Relaxed structures from a DFT study of the aqueous cleavage of the Si-Br bond of SiH2(SiH3)-Br (a cluster model of silicon after a halogen's etch) by acid hydrolysis with H3O⁺; 3 further explicit waters

They can include metastable forms and fragments. Learned potentials proposed many of the starting structures.

The reactants' complex (1 Br, 14 H, 4 O and 2 Si atoms, charge +1, singlet), relaxed in B3LYP-D4 in a continuum of water:
21
pbc="F F F"
Si -0.739 -1.874 0.324
Si 1.542 -1.931 -0.217
Br 1.668 -3.722 -1.678
O -0.079 0.962 -2.381
O 0.097 1.956 -0.014
O -2.187 1.969 1.166
O 1.613 0.373 1.381
H -1.154 -3.241 0.725
H -1.494 -1.475 -0.893
H -1.043 -0.923 1.422
H 2.063 -0.811 -1.023
H 2.456 -2.312 0.879
H -0.389 1.62 -3.025
H -0.713 0.229 -2.444
H 1.3 0.254 2.293
H 0.009 1.548 -0.949
H -0.827 1.957 0.431
H -2.906 2.326 0.619
H -2.46 1.06 1.378
H 2.535 0.667 1.463
H 0.709 1.365 0.543

The products' complex (1 Br, 14 H, 4 O and 2 Si atoms, charge +1, singlet), relaxed in B3LYP-D4 in a continuum of water:
21
pbc="F F F"
Si 1.127 -1.997 -0.765
Si 0.121 -2.075 1.359
Br 2.052 1.531 2.011
O -2.186 0.796 0.777
O 1.384 1.882 -0.996
O -1.074 1.343 -1.508
O -0.364 -0.539 1.868
H 0.209 -1.343 -1.735
H 2.404 -1.242 -0.724
H 1.401 -3.385 -1.226
H 1.041 -2.641 2.377
H -1.133 -2.864 1.327
H -2.999 0.269 0.667
H -1.82 1.015 -0.147
H -1.464 0.207 1.26
H 1.578 2.8 -1.266
H 0.392 1.686 -1.192
H -1.099 0.569 -2.1
H -1.51 2.064 -1.995
H 1.575 1.794 0.01
H 0.367 0.129 1.997

An intermediate (1 Br, 14 H, 4 O and 2 Si atoms, charge +1, singlet), relaxed in B3LYP-D4 in a continuum of water:
21
pbc="F F F"
Si 0.666 0.274 -2.078
Si 0.826 -1.492 -0.551
Br 3.316 -0.802 -0.188
O -0.633 1.86 1.249
O -2.299 -0.083 0.685
O 1.728 1.353 1.849
O -1.064 -2.041 -0.619
H 0.994 1.553 -1.402
H 1.625 0.048 -3.189
H -0.705 0.381 -2.649
H 0.628 -1.29 0.892
H 1.247 -2.823 -1.02
H -1.235 1.072 1.026
H 0.368 1.574 1.475
H -0.617 2.453 0.475
H -3.036 0.312 0.185
H -2.699 -0.41 1.51
H 2.231 0.742 1.264
H 1.784 0.964 2.738
H -1.66 -1.367 -0.177
H -1.466 -2.278 -1.474
